Relaxed point defects in MoS2 (P63/mmc)

Each is one defect in a periodic cell, named by the atoms that it adds and removes. Nearby atoms may have rearranged, and its site needn't be the most stable one. Unless it was free, the lattice is the bulk crystal's, which may come from another functional.

One interstitial Zn atom (Mo18S36Zn), relaxed in r2SCAN+rVV10:
55
Lattice="9.5191 0 0 4.7596 8.2438 0 0 0 12.4349" pbc="T T T"
Zn 14.269 8.237 0
S 1.598 0.917 1.64
S 4.759 0.916 1.624
S 7.923 0.909 1.636
S 3.181 3.655 1.626
S 6.328 3.651 1.629
S 9.513 3.657 1.62
S 4.751 6.405 1.628
S 7.926 6.402 1.621
S 11.098 6.402 1.624
Mo 3.187 1.832 3.2
Mo 6.328 1.828 3.204
Mo 9.515 1.826 3.188
Mo 4.753 4.563 3.208
Mo 7.919 4.564 3.174
Mo 11.102 4.56 3.174
Mo 6.344 7.319 3.188
Mo 9.505 7.322 3.176
Mo 12.68 7.317 3.191
S 1.589 0.914 4.741
S 4.758 0.899 4.748
S 7.929 0.912 4.744
S 6.338 3.657 4.747
S 9.514 3.663 4.73
S 4.758 6.408 4.744
S 7.933 6.397 4.733
S 11.09 6.396 4.732
S 3.169 3.662 4.75
S 3.189 1.849 7.696
S 6.346 1.847 7.695
S 9.521 1.836 7.684
S 4.765 4.582 7.698
S 7.94 4.587 7.682
S 11.109 4.581 7.678
S 6.35 7.332 7.684
S 9.52 7.345 7.68
S 12.69 7.33 7.687
Mo 1.599 0.927 9.238
Mo 7.935 0.926 9.24
Mo 9.525 3.68 9.221
Mo 4.765 6.418 9.24
Mo 7.95 6.416 9.225
Mo 11.091 6.412 9.227
Mo 4.773 0.922 9.252
Mo 3.177 3.685 9.254
Mo 6.359 3.679 9.254
S 3.181 1.842 10.804
S 6.353 1.842 10.807
S 9.528 1.837 10.802
S 4.765 4.588 10.808
S 7.95 4.593 10.8
S 11.097 4.589 10.802
S 6.356 7.336 10.792
S 9.519 7.328 10.804
S 12.679 7.327 10.786

One interstitial Zn atom (Mo38S76Zn, charge +2), relaxed in r2SCAN+rVV10:
115
Lattice="-11.1057 -8.2438 0 1.5865 -13.7397 0 -3.173 -5.4959 12.4349" pbc="T T T"
Zn -0.014 -0.01 0.003
S -7.938 -21.07 1.617
S -9.521 -18.325 1.59
S -6.338 -18.31 1.579
S -7.932 -15.58 1.577
S -4.757 -15.564 1.577
S -1.585 -15.567 1.59
S -9.519 -12.838 1.582
S -6.358 -12.822 1.578
S -3.189 -12.818 1.58
S -0.001 -12.824 1.619
S -11.108 -10.074 1.621
S -7.941 -10.075 1.591
S -4.771 -10.071 1.577
S -1.598 -10.068 1.58
S -6.339 -7.324 1.579
S -3.176 -7.327 1.573
S -0.002 -7.338 1.577
S -4.754 -4.575 1.576
S -1.592 -4.591 1.58
Mo -6.326 -20.137 3.139
Mo -7.929 -17.406 3.139
Mo -4.754 -17.396 3.133
Mo -9.518 -14.664 3.133
Mo -6.348 -14.654 3.133
Mo -3.174 -14.648 3.139
Mo -11.108 -11.933 3.141
Mo -7.94 -11.909 3.141
Mo -4.77 -11.904 3.134
Mo -1.611 -11.893 3.14
Mo -6.351 -9.154 3.139
Mo -3.18 -9.154 3.132
Mo -0.004 -9.163 3.139
Mo -4.756 -6.408 3.132
Mo -1.589 -6.417 3.132
Mo -3.17 -3.662 3.139
Mo -9.52 -20.138 3.174
Mo -0.013 -14.66 3.175
Mo -9.51 -9.165 3.175
S -7.917 -21.057 4.711
S -9.52 -18.306 4.708
S -6.336 -18.315 4.696
S -3.173 -18.319 4.692
S -11.109 -15.576 4.691
S -7.931 -15.574 4.692
S -4.762 -15.567 4.691
S -1.602 -15.577 4.708
S -9.523 -12.839 4.697
S -6.352 -12.826 4.692
S -3.187 -12.815 4.697
S -0.021 -12.813 4.711
S -11.109 -10.097 4.711
S -7.924 -10.084 4.709
S -4.765 -10.073 4.692
S -1.6 -10.072 4.696
S -6.341 -7.32 4.695
S -3.176 -7.328 4.691
S -1.588 -4.592 4.696
S -11.104 -22.889 7.741
S -9.516 -20.152 7.745
S -6.352 -20.16 7.74
S -11.092 -17.409 7.74
S -7.928 -17.407 7.744
S -4.769 -17.396 7.727
S -1.583 -17.384 7.725
S -12.671 -14.668 7.725
S -9.506 -14.666 7.74
S -6.34 -14.654 7.744
S -3.169 -14.642 7.74
S -11.09 -11.904 7.729
S -7.93 -11.914 7.745
S -4.761 -11.907 7.744
S -1.584 -11.905 7.745
S -9.52 -9.162 7.744
S -6.356 -9.167 7.739
S -3.172 -9.175 7.727
S -4.775 -6.424 7.725
Mo -9.522 -23.818 9.297
Mo -11.103 -21.064 9.304
Mo -7.936 -21.072 9.304
Mo -12.688 -18.318 9.297
Mo -9.512 -18.326 9.304
Mo -6.341 -18.326 9.296
Mo -3.182 -18.315 9.261
Mo -11.082 -15.587 9.297
Mo -7.922 -15.577 9.303
Mo -4.753 -15.571 9.296
Mo -1.585 -15.549 9.296
Mo -12.679 -12.821 9.262
Mo -9.518 -12.833 9.297
Mo -6.344 -12.826 9.304
Mo -3.174 -12.817 9.303
Mo -7.938 -10.085 9.303
Mo -4.763 -10.075 9.297
Mo -6.367 -7.344 9.296
Mo -3.171 -7.343 9.262
S -4.751 -17.406 10.844
S -1.584 -17.408 10.817
S -12.692 -14.655 10.819
S -11.107 -11.914 10.847
S -3.171 -9.155 10.846
S -4.756 -6.412 10.815
S -11.1 -22.89 10.856
S -7.938 -22.906 10.86
S -9.516 -20.153 10.863
S -6.354 -20.157 10.856
S -12.69 -20.143 10.86
S -11.095 -17.413 10.857
S -7.921 -17.41 10.859
S -9.503 -14.663 10.856
S -6.335 -14.658 10.859
S -3.173 -14.644 10.855
S -7.935 -11.916 10.859
S -4.76 -11.901 10.859
S -6.354 -9.171 10.856

One interstitial Zn atom (Mo38S76Zn, charge +1, atomic moments summing to 0.8 μB), relaxed in r2SCAN+rVV10:
115
Lattice="-11.1057 -8.2438 0 1.5865 -13.7397 0 -3.173 -5.4959 12.4349" pbc="T T T"
S -7.932 -21.067 1.609
S -9.52 -18.328 1.583
S -6.339 -18.317 1.575
S -7.933 -15.58 1.567
S -4.755 -15.564 1.567
S -1.582 -15.567 1.584
S -9.524 -12.833 1.576
S -6.357 -12.821 1.568
S -3.182 -12.816 1.575
S -0.007 -12.821 1.61
S -11.107 -10.083 1.613
S -7.943 -10.073 1.585
S -4.772 -10.071 1.57
S -1.597 -10.075 1.575
S -6.344 -7.323 1.575
S -3.176 -7.328 1.565
S -0.003 -7.338 1.569
S -4.753 -4.575 1.569
S -1.586 -4.587 1.576
Mo -6.328 -20.139 3.148
Mo -7.93 -17.407 3.13
Mo -4.755 -17.397 3.124
Mo -9.519 -14.665 3.125
Mo -6.348 -14.656 3.121
Mo -3.175 -14.648 3.131
Mo -7.94 -11.911 3.131
Mo -4.771 -11.905 3.125
Mo -1.611 -11.895 3.149
Mo -6.352 -9.155 3.132
Mo -3.181 -9.155 3.125
Mo -0.005 -9.165 3.131
Mo -4.756 -6.41 3.125
Mo -1.591 -6.419 3.125
Mo -3.17 -3.664 3.132
Mo -9.521 -20.144 3.163
Mo -0.01 -14.659 3.164
Mo -11.108 -11.934 3.151
Mo -9.514 -9.164 3.165
S -7.919 -21.058 4.709
S -9.519 -18.306 4.696
S -6.335 -18.308 4.69
S -3.172 -18.318 4.68
S -11.108 -15.577 4.681
S -7.929 -15.574 4.679
S -4.763 -15.566 4.679
S -1.602 -15.577 4.698
S -9.518 -12.843 4.692
S -6.352 -12.828 4.68
S -3.193 -12.817 4.691
S -0.017 -12.814 4.709
S -11.108 -10.094 4.71
S -7.924 -10.085 4.699
S -4.766 -10.074 4.682
S -1.601 -10.065 4.691
S -6.335 -7.323 4.691
S -3.176 -7.328 4.681
S -1.592 -4.597 4.692
S -11.1 -22.882 7.743
S -6.358 -20.155 7.742
S -11.091 -17.414 7.744
S -4.768 -17.393 7.735
S -1.583 -17.385 7.725
S -12.674 -14.665 7.726
S -9.498 -14.662 7.744
S -3.173 -14.636 7.743
S -11.09 -11.902 7.738
S -6.357 -9.173 7.743
S -3.172 -9.173 7.738
S -4.772 -6.421 7.724
S -9.516 -20.151 7.753
S -7.926 -17.404 7.753
S -6.339 -14.651 7.755
S -7.929 -11.913 7.756
S -4.762 -11.905 7.755
S -1.583 -11.902 7.754
S -9.52 -9.162 7.754
Mo -9.522 -23.815 9.303
Mo -11.101 -21.06 9.31
Mo -7.935 -21.069 9.309
Mo -12.686 -18.314 9.304
Mo -9.51 -18.324 9.31
Mo -6.34 -18.324 9.302
Mo -3.177 -18.315 9.268
Mo -11.081 -15.584 9.286
Mo -7.92 -15.574 9.31
Mo -4.751 -15.568 9.303
Mo -1.584 -15.546 9.285
Mo -12.682 -12.821 9.271
Mo -9.517 -12.831 9.304
Mo -6.343 -12.823 9.314
Mo -3.172 -12.814 9.31
Mo -7.937 -10.083 9.31
Mo -4.762 -10.073 9.304
Mo -6.365 -7.341 9.284
Mo -3.171 -7.336 9.27
S -4.749 -17.406 10.849
S -1.585 -17.398 10.823
S -12.686 -14.658 10.826
S -4.763 -6.413 10.821
S -11.106 -22.893 10.859
S -7.938 -22.904 10.865
S -9.515 -20.151 10.87
S -6.347 -20.156 10.858
S -12.689 -20.141 10.865
S -11.095 -17.404 10.859
S -7.919 -17.408 10.865
S -9.509 -14.663 10.86
S -6.334 -14.658 10.867
S -3.167 -14.646 10.859
S -11.11 -11.912 10.851
S -7.937 -11.914 10.868
S -4.759 -11.899 10.867
S -6.353 -9.162 10.859
S -3.172 -9.151 10.851
Zn -3.183 -5.501 12.434

One interstitial Zn atom (Mo18S36Zn), relaxed in HSE06:
55
Lattice="9.5191 0 0 4.7596 8.2438 0 0 0 12.4349" pbc="T T T"
S 9.511 3.655 1.648
S 7.924 6.4 1.65
S 1.596 0.914 1.666
S 4.758 0.915 1.651
S 7.922 0.906 1.661
S 6.326 3.649 1.656
S 3.181 3.654 1.653
S 4.749 6.407 1.653
S 11.096 6.4 1.652
Mo 3.184 1.83 3.202
Mo 6.328 1.826 3.205
Mo 9.512 1.824 3.188
Mo 4.752 4.563 3.208
Mo 7.917 4.562 3.177
Mo 11.099 4.557 3.176
Mo 6.341 7.317 3.189
Mo 9.503 7.32 3.179
Mo 12.679 7.316 3.192
S 1.587 0.912 4.719
S 4.757 0.898 4.725
S 7.927 0.91 4.722
S 3.168 3.661 4.726
S 6.335 3.655 4.724
S 9.512 3.66 4.707
S 4.756 6.406 4.722
S 7.931 6.396 4.71
S 11.088 6.394 4.708
S 6.348 1.849 7.718
S 9.523 1.838 7.706
S 3.19 1.85 7.72
S 4.767 4.584 7.721
S 7.943 4.589 7.705
S 11.11 4.583 7.702
S 6.351 7.334 7.707
S 9.521 7.345 7.703
S 12.691 7.332 7.71
Mo 1.599 0.928 9.237
Mo 4.776 0.924 9.249
Mo 7.937 0.927 9.239
Mo 9.526 3.681 9.22
Mo 4.767 6.42 9.24
Mo 7.951 6.418 9.223
Mo 11.094 6.414 9.226
Mo 3.179 3.687 9.252
Mo 6.361 3.682 9.251
S 3.183 1.844 10.776
S 6.354 1.844 10.779
S 9.529 1.837 10.776
S 4.767 4.589 10.78
S 7.952 4.595 10.773
S 11.098 4.59 10.775
S 6.357 7.339 10.767
S 9.52 7.329 10.777
S 12.682 7.33 10.761
Zn 14.272 8.239 12.433

One interstitial F atom (FMo18S36, charge -1), relaxed in r2SCAN+rVV10:
55
Lattice="9.5191 0 0 4.7596 8.2438 0 0 0 12.4349" pbc="T T T"
F 14.269 8.233 0.008
S 1.616 0.941 1.628
S 4.761 0.935 1.617
S 7.908 0.936 1.626
S 3.184 3.668 1.619
S 6.337 3.666 1.619
S 9.52 3.666 1.597
S 4.758 6.391 1.628
S 7.929 6.422 1.597
S 11.109 6.421 1.598
Mo 3.176 1.84 3.191
Mo 6.34 1.84 3.191
Mo 9.517 1.832 3.157
Mo 4.759 4.578 3.193
Mo 7.931 4.584 3.154
Mo 11.101 4.583 3.154
Mo 6.34 7.334 3.157
Mo 9.516 7.331 3.154
Mo 12.69 7.332 3.159
S 1.581 0.919 4.721
S 4.761 0.908 4.731
S 7.941 0.92 4.721
S 3.16 3.679 4.732
S 6.362 3.678 4.731
S 9.52 3.673 4.706
S 4.761 6.427 4.721
S 7.935 6.418 4.705
S 11.101 6.416 4.706
S 3.176 1.828 7.722
S 6.344 1.827 7.723
S 9.517 1.817 7.707
S 4.759 4.572 7.722
S 7.918 4.566 7.698
S 11.117 4.564 7.696
S 6.338 7.324 7.707
S 9.517 7.336 7.696
S 12.698 7.325 7.706
Mo 9.52 3.666 9.237
Mo 7.938 6.404 9.237
Mo 11.103 6.405 9.235
Mo 1.588 0.912 9.269
Mo 4.763 0.913 9.273
Mo 7.938 0.91 9.271
Mo 3.177 3.661 9.273
Mo 6.348 3.66 9.274
Mo 4.761 6.413 9.271
S 3.17 1.823 10.83
S 6.349 1.822 10.831
S 9.521 1.853 10.801
S 4.758 4.578 10.831
S 7.941 4.578 10.81
S 11.095 4.577 10.809
S 6.371 7.308 10.802
S 9.518 7.31 10.81
S 12.66 7.303 10.8

One interstitial F atom (FMo18S36, charge +1), loosely relaxed in r2SCAN+rVV10:
55
Lattice="9.5191 0 0 4.7596 8.2438 0 0 0 12.4349" pbc="T T T"
S 7.931 0.921 1.647
S 6.341 3.663 1.645
S 9.521 3.662 1.646
S 4.761 6.412 1.647
S 7.93 6.42 1.646
S 11.101 6.412 1.646
S 1.568 0.91 1.685
S 4.774 0.911 1.68
S 3.173 3.68 1.679
Mo 3.168 1.83 3.218
Mo 6.346 1.831 3.211
Mo 9.507 1.831 3.212
Mo 4.758 4.581 3.209
Mo 7.928 4.579 3.194
Mo 11.097 4.582 3.208
Mo 6.338 7.32 3.212
Mo 9.516 7.322 3.209
Mo 12.687 7.325 3.197
S 1.58 0.915 4.766
S 4.762 0.915 4.766
S 7.93 0.91 4.759
S 3.172 3.671 4.764
S 6.352 3.67 4.755
S 9.512 3.67 4.755
S 4.752 6.414 4.758
S 7.931 6.407 4.755
S 11.108 6.415 4.756
S 3.181 1.835 7.711
S 6.377 1.845 7.703
S 9.493 1.843 7.699
S 4.787 4.598 7.703
S 7.938 4.582 7.732
S 11.086 4.601 7.701
S 6.341 7.297 7.698
S 9.53 7.298 7.699
S 12.69 7.325 7.734
Mo 1.53 0.882 9.229
Mo 4.833 0.877 9.237
Mo 3.177 3.747 9.24
Mo 7.939 0.932 9.281
Mo 6.351 3.667 9.282
Mo 9.531 3.664 9.279
Mo 4.776 6.409 9.281
Mo 7.939 6.423 9.278
Mo 11.1 6.407 9.283
S 3.174 1.829 10.507
S 6.354 1.828 10.834
S 9.521 1.826 10.83
S 4.764 4.587 10.836
S 7.94 4.583 10.836
S 11.105 4.587 10.842
S 6.343 7.328 10.831
S 9.527 7.321 10.84
S 12.693 7.325 10.837
F 3.134 1.785 12.112

One interstitial F atom (FMo18S36, atomic moments summing to 0.8 μB), loosely relaxed in r2SCAN+rVV10:
55
Lattice="9.5191 0 0 4.7596 8.2438 0 0 0 12.4349" pbc="T T T"
S 1.538 0.887 1.726
S 4.766 0.896 1.709
S 7.918 0.908 1.668
S 9.508 3.648 1.668
S 3.16 3.669 1.704
S 6.33 3.651 1.666
S 4.747 6.4 1.667
S 7.915 6.409 1.668
S 11.089 6.4 1.664
Mo 3.153 1.815 3.243
Mo 6.335 1.819 3.234
Mo 9.489 1.818 3.241
Mo 4.744 4.569 3.231
Mo 7.917 4.568 3.217
Mo 11.086 4.57 3.229
Mo 6.322 7.303 3.24
Mo 9.506 7.309 3.231
Mo 12.673 7.313 3.218
S 1.564 0.9 4.793
S 4.751 0.902 4.787
S 7.913 0.897 4.784
S 3.159 3.659 4.784
S 6.339 3.658 4.776
S 9.5 3.661 4.779
S 4.735 6.399 4.782
S 7.921 6.394 4.779
S 11.096 6.402 4.778
S 3.192 1.847 7.621
S 6.386 1.857 7.677
S 9.52 1.856 7.677
S 4.799 4.61 7.676
S 7.952 4.595 7.7
S 11.104 4.608 7.673
S 6.364 7.323 7.676
S 9.539 7.32 7.673
S 12.709 7.342 7.7
Mo 1.595 0.926 9.196
Mo 4.8 0.921 9.19
Mo 7.957 0.937 9.248
Mo 3.194 3.705 9.188
Mo 6.368 3.682 9.249
Mo 9.542 3.682 9.248
Mo 4.785 6.431 9.247
Mo 7.955 6.431 9.247
Mo 11.124 6.428 9.247
S 3.199 1.852 10.57
S 6.36 1.841 10.795
S 9.545 1.841 10.795
S 4.772 4.594 10.795
S 7.952 4.595 10.808
S 11.132 4.592 10.796
S 9.54 7.35 10.796
S 12.71 7.341 10.805
S 6.363 7.351 10.795
F 3.067 1.726 12.346

One interstitial F atom (FMo18S36, charge +1), loosely relaxed in HSE06:
55
Lattice="9.5191 0 0 4.7596 8.2438 0 0 0 12.4349" pbc="T T T"
S 1.563 0.904 1.687
S 4.772 0.907 1.685
S 7.928 0.917 1.665
S 3.169 3.678 1.684
S 6.339 3.661 1.663
S 9.517 3.659 1.663
S 4.757 6.409 1.664
S 7.926 6.415 1.663
S 11.099 6.41 1.663
Mo 3.163 1.825 3.2
Mo 6.341 1.826 3.2
Mo 9.505 1.826 3.201
Mo 4.753 4.577 3.198
Mo 7.924 4.575 3.187
Mo 11.094 4.577 3.197
Mo 6.334 7.318 3.201
Mo 9.512 7.318 3.198
Mo 12.682 7.321 3.19
S 1.58 0.913 4.728
S 4.756 0.913 4.726
S 7.926 0.908 4.724
S 3.168 3.663 4.725
S 6.347 3.666 4.721
S 9.51 3.666 4.721
S 4.749 6.41 4.724
S 7.929 6.404 4.721
S 11.105 6.411 4.722
S 6.383 1.845 7.736
S 9.492 1.841 7.733
S 4.789 4.604 7.736
S 11.088 4.607 7.733
S 6.34 7.3 7.733
S 9.535 7.299 7.732
S 3.182 1.838 7.781
S 7.941 4.585 7.768
S 12.693 7.327 7.77
Mo 1.523 0.88 9.251
Mo 4.847 0.875 9.257
Mo 7.942 0.936 9.289
Mo 6.351 3.668 9.29
Mo 9.541 3.664 9.287
Mo 3.18 3.763 9.259
Mo 4.781 6.41 9.289
Mo 7.943 6.433 9.287
Mo 11.098 6.408 9.29
S 3.177 1.833 10.514
S 6.364 1.83 10.821
S 9.516 1.828 10.818
S 4.769 4.594 10.823
S 7.943 4.586 10.814
S 11.104 4.595 10.829
S 6.342 7.325 10.819
S 9.533 7.319 10.828
S 12.695 7.328 10.818
F 3.155 1.809 12.078

One interstitial F atom (FMo18S36, atomic moments summing to 0.8 μB), loosely relaxed in HSE06:
55
Lattice="9.5191 0 0 4.7596 8.2438 0 0 0 12.4349" pbc="T T T"
S 1.535 0.885 1.745
S 4.762 0.896 1.728
S 7.915 0.907 1.696
S 6.328 3.65 1.694
S 9.506 3.645 1.696
S 3.158 3.665 1.723
S 4.745 6.398 1.694
S 7.913 6.408 1.696
S 11.086 6.398 1.691
Mo 3.149 1.812 3.242
Mo 6.33 1.815 3.236
Mo 9.488 1.815 3.243
Mo 4.739 4.566 3.232
Mo 7.915 4.567 3.219
Mo 11.086 4.567 3.23
Mo 6.318 7.304 3.243
Mo 9.503 7.31 3.232
Mo 12.67 7.311 3.221
S 1.562 0.899 4.77
S 4.747 0.9 4.763
S 7.91 0.895 4.76
S 3.156 3.655 4.76
S 6.337 3.657 4.752
S 9.498 3.659 4.754
S 4.732 6.396 4.758
S 7.919 6.393 4.755
S 11.093 6.4 4.753
S 3.195 1.849 7.648
S 6.391 1.859 7.7
S 9.522 1.857 7.701
S 4.802 4.613 7.699
S 7.955 4.598 7.724
S 11.106 4.61 7.696
S 6.366 7.325 7.701
S 9.542 7.321 7.697
S 12.711 7.343 7.724
Mo 1.599 0.929 9.198
Mo 4.803 0.925 9.191
Mo 7.96 0.939 9.245
Mo 3.197 3.707 9.188
Mo 6.371 3.684 9.247
Mo 9.547 3.683 9.246
Mo 4.789 6.433 9.245
Mo 7.958 6.435 9.246
Mo 11.125 6.429 9.245
S 3.202 1.855 10.56
S 6.363 1.843 10.768
S 9.548 1.842 10.769
S 4.774 4.596 10.767
S 7.955 4.597 10.779
S 11.136 4.594 10.769
S 12.712 7.343 10.777
S 6.366 7.354 10.769
S 9.543 7.353 10.769
F 3.059 1.717 12.346

One interstitial B atom (BMo18S36, charge +3), loosely relaxed in r2SCAN+rVV10:
55
Lattice="9.5191 0 0 4.7596 8.2438 0 0 0 12.4349" pbc="T T T"
B 12.733 7.334 0.592
S 4.782 6.409 1.344
S 1.641 0.926 1.431
S 4.777 0.928 1.429
S 7.962 0.915 1.352
S 3.211 3.636 1.428
S 6.375 3.659 1.445
S 11.158 6.417 1.36
S 9.562 3.658 1.455
S 7.969 6.416 1.456
Mo 3.204 1.824 2.998
Mo 6.357 1.808 2.988
Mo 9.57 1.807 2.984
Mo 4.764 4.565 2.986
Mo 7.963 4.572 3.003
Mo 11.169 4.568 2.985
Mo 6.37 7.346 2.98
Mo 9.562 7.349 2.983
Mo 12.727 7.326 3.027
S 7.969 0.915 4.549
S 9.571 3.654 4.547
S 4.797 6.408 4.545
S 7.969 6.426 4.544
S 11.145 6.409 4.549
S 1.615 0.906 4.564
S 4.799 0.908 4.569
S 3.21 3.662 4.569
S 6.365 3.653 4.551
S 3.195 1.87 7.842
S 7.952 4.615 7.842
S 6.384 1.864 7.859
S 9.52 1.86 7.857
S 4.784 4.631 7.859
S 11.125 4.635 7.86
S 6.349 7.354 7.857
S 9.557 7.355 7.86
S 12.712 7.364 7.932
Mo 1.607 0.955 9.399
Mo 4.788 0.956 9.404
Mo 3.198 3.708 9.404
Mo 6.372 3.705 9.408
Mo 9.542 3.704 9.407
Mo 7.956 6.451 9.406
Mo 7.955 0.976 9.456
Mo 4.801 6.438 9.454
Mo 11.114 6.442 9.457
S 3.192 1.868 10.948
S 6.346 1.888 10.975
S 9.56 1.886 10.968
S 4.787 4.587 10.974
S 7.953 4.617 10.96
S 11.119 4.589 10.969
S 6.392 7.372 10.965
S 9.512 7.372 10.967
S 12.72 7.361 11.061

One interstitial B atom (BMo18S36, charge -1), loosely relaxed in r2SCAN+rVV10:
55
Lattice="9.5191 0 0 4.7596 8.2438 0 0 0 12.4349" pbc="T T T"
S 6.342 3.662 1.546
S 9.509 3.74 1.464
S 7.995 6.362 1.461
S 11.027 6.365 1.455
S 1.577 0.912 1.578
S 4.754 0.905 1.556
S 7.936 0.913 1.585
S 3.162 3.665 1.554
S 4.758 6.418 1.586
Mo 3.168 1.828 3.096
Mo 6.336 1.827 3.095
Mo 9.514 2.063 3.097
Mo 4.751 4.572 3.096
Mo 7.958 4.592 3.096
Mo 11.053 4.598 3.096
Mo 6.55 7.204 3.094
Mo 12.461 7.194 3.093
Mo 9.51 7.267 3.095
B 14.256 8.224 3.08
S 1.581 0.912 4.616
S 4.755 0.904 4.634
S 7.936 0.911 4.606
S 3.162 3.664 4.637
S 6.343 3.662 4.646
S 4.757 6.421 4.601
S 9.509 3.74 4.729
S 7.994 6.363 4.729
S 11.029 6.366 4.734
S 3.184 1.84 7.752
S 6.357 1.839 7.752
S 9.53 1.839 7.754
S 4.77 4.589 7.753
S 7.942 4.586 7.758
S 11.119 4.588 7.756
S 6.357 7.336 7.754
S 9.531 7.338 7.758
S 12.704 7.337 7.754
Mo 1.602 0.927 9.31
Mo 4.774 0.928 9.309
Mo 7.947 0.928 9.31
Mo 3.189 3.673 9.31
Mo 6.359 3.673 9.31
Mo 9.533 3.674 9.31
Mo 4.774 6.422 9.31
Mo 7.946 6.423 9.31
Mo 11.122 6.424 9.31
S 3.184 1.839 10.867
S 6.358 1.839 10.867
S 9.531 1.839 10.865
S 4.771 4.588 10.867
S 7.942 4.586 10.861
S 11.119 4.587 10.861
S 6.357 7.336 10.865
S 9.531 7.336 10.863
S 12.705 7.336 10.865

One interstitial B atom (BMo18S36, charge +2, atomic moments summing to 0.9 μB), loosely relaxed in r2SCAN+rVV10:
55
Lattice="9.5191 0 0 4.7596 8.2438 0 0 0 12.4349" pbc="T T T"
B 3.174 1.831 0.741
S 1.606 0.924 1.401
S 4.735 0.916 1.396
S 3.164 3.644 1.394
S 7.931 0.922 1.507
S 6.363 3.671 1.48
S 9.493 3.672 1.477
S 4.765 6.406 1.506
S 7.928 6.381 1.476
S 11.094 6.405 1.5
Mo 6.332 1.852 3.039
Mo 9.519 1.859 3.043
Mo 4.773 4.553 3.038
Mo 7.924 4.571 3.048
Mo 11.073 4.55 3.044
Mo 6.374 7.307 3.046
Mo 9.478 7.308 3.047
Mo 12.683 7.319 3.046
Mo 3.173 1.834 3.118
S 1.577 0.907 4.615
S 4.766 0.903 4.616
S 7.93 0.923 4.597
S 3.169 3.677 4.616
S 6.334 3.655 4.614
S 9.516 3.66 4.619
S 4.768 6.401 4.597
S 7.929 6.405 4.621
S 11.085 6.398 4.598
S 6.341 1.829 7.829
S 9.532 1.831 7.829
S 4.753 4.579 7.828
S 7.937 4.585 7.818
S 11.119 4.583 7.829
S 6.349 7.341 7.828
S 9.526 7.341 7.829
S 12.696 7.331 7.819
S 3.177 1.836 7.863
Mo 1.586 0.919 9.405
Mo 4.775 0.917 9.406
Mo 7.941 0.922 9.38
Mo 3.179 3.681 9.405
Mo 6.353 3.671 9.376
Mo 9.529 3.672 9.377
Mo 4.766 6.42 9.38
Mo 7.941 6.421 9.377
Mo 11.116 6.421 9.382
S 6.366 1.842 10.938
S 9.507 1.842 10.937
S 4.777 4.594 10.939
S 7.937 4.583 10.926
S 11.097 4.595 10.941
S 6.347 7.314 10.937
S 9.526 7.314 10.941
S 12.697 7.332 10.935
S 3.177 1.837 10.975

One interstitial B atom (BMo38S76, charge +1), loosely relaxed in r2SCAN+rVV10:
115
Lattice="-11.1057 -8.2438 0 1.5865 -13.7397 0 -3.173 -5.4959 12.4349" pbc="T T T"
B -7.933 -6.42 1.124
S -7.934 -21.075 1.452
S -6.346 -18.329 1.463
S -6.346 -7.336 1.464
S -9.55 -18.31 1.56
S -7.938 -15.597 1.573
S -4.751 -15.595 1.572
S -1.568 -15.566 1.565
S -9.519 -12.842 1.564
S -6.345 -12.85 1.564
S -3.174 -12.831 1.563
S 0.01 -12.815 1.572
S -11.087 -10.075 1.573
S -7.93 -10.117 1.561
S -4.778 -10.081 1.574
S -1.606 -10.074 1.565
S -3.188 -7.322 1.574
S -0.013 -7.331 1.564
S -4.731 -4.57 1.56
S -1.579 -4.579 1.564
Mo -9.516 -20.12 3.133
Mo -7.962 -17.433 3.135
Mo -4.73 -17.432 3.133
Mo -9.524 -14.668 3.123
Mo -6.344 -14.683 3.12
Mo -3.165 -14.661 3.121
Mo 0.019 -14.647 3.121
Mo -11.098 -11.913 3.122
Mo -7.931 -11.933 3.123
Mo -4.763 -11.921 3.121
Mo -1.591 -11.908 3.121
Mo -9.484 -9.178 3.133
Mo -6.379 -9.181 3.136
Mo -3.193 -9.157 3.121
Mo -0.017 -9.158 3.124
Mo -4.766 -6.381 3.135
Mo -1.591 -6.41 3.123
Mo -3.158 -3.659 3.124
Mo -6.343 -20.156 3.266
S -7.957 -21.087 4.722
S -9.535 -18.318 4.691
S -6.345 -18.297 4.725
S -3.158 -18.316 4.691
S -11.116 -15.574 4.682
S -7.939 -15.592 4.68
S -4.749 -15.589 4.678
S -1.572 -15.565 4.677
S -6.343 -12.85 4.678
S -9.52 -12.841 4.681
S -3.174 -12.831 4.678
S 0.004 -12.814 4.679
S -11.09 -10.08 4.679
S -7.932 -10.101 4.69
S -4.775 -10.088 4.68
S -1.605 -10.077 4.678
S -6.321 -7.349 4.727
S -3.183 -7.324 4.681
S -1.58 -4.581 4.681
S -11.104 -11.906 7.731
S -11.109 -22.89 7.751
S -9.517 -20.147 7.766
S -6.344 -20.148 7.771
S -11.104 -17.407 7.764
S -7.93 -17.405 7.768
S -4.76 -17.404 7.768
S -1.594 -17.4 7.752
S -12.694 -14.664 7.752
S -9.514 -14.664 7.752
S -6.342 -14.656 7.765
S -3.175 -14.652 7.763
S -7.921 -11.905 7.753
S -4.756 -11.906 7.766
S -1.586 -11.905 7.765
S -9.51 -9.151 7.754
S -6.341 -9.157 7.765
S -3.172 -9.161 7.766
S -4.761 -6.411 7.766
Mo -9.518 -23.812 9.291
Mo -11.105 -21.065 9.319
Mo -7.931 -21.065 9.322
Mo -12.691 -18.32 9.322
Mo -9.518 -18.319 9.324
Mo -6.345 -18.32 9.327
Mo -3.173 -18.32 9.32
Mo -11.105 -15.572 9.312
Mo -7.93 -15.573 9.32
Mo -4.758 -15.572 9.322
Mo -1.586 -15.57 9.312
Mo -12.694 -12.825 9.291
Mo -9.515 -12.825 9.292
Mo -6.343 -12.825 9.319
Mo -3.172 -12.823 9.322
Mo -7.931 -10.076 9.314
Mo -4.759 -10.076 9.323
Mo -6.346 -7.327 9.324
Mo -3.173 -7.328 9.319
S -11.104 -11.907 10.809
S -11.101 -22.902 10.865
S -7.935 -22.904 10.866
S -12.689 -20.151 10.878
S -9.518 -20.151 10.878
S -6.345 -20.152 10.883
S -11.104 -17.399 10.876
S -7.932 -17.4 10.881
S -4.755 -17.402 10.88
S -1.578 -17.402 10.864
S -6.344 -14.654 10.877
S -3.168 -14.656 10.875
S -12.688 -14.649 10.864
S -9.52 -14.649 10.865
S -7.936 -11.908 10.866
S -4.759 -11.908 10.878
S -6.347 -9.161 10.877
S -3.171 -9.157 10.878
S -4.756 -6.411 10.878
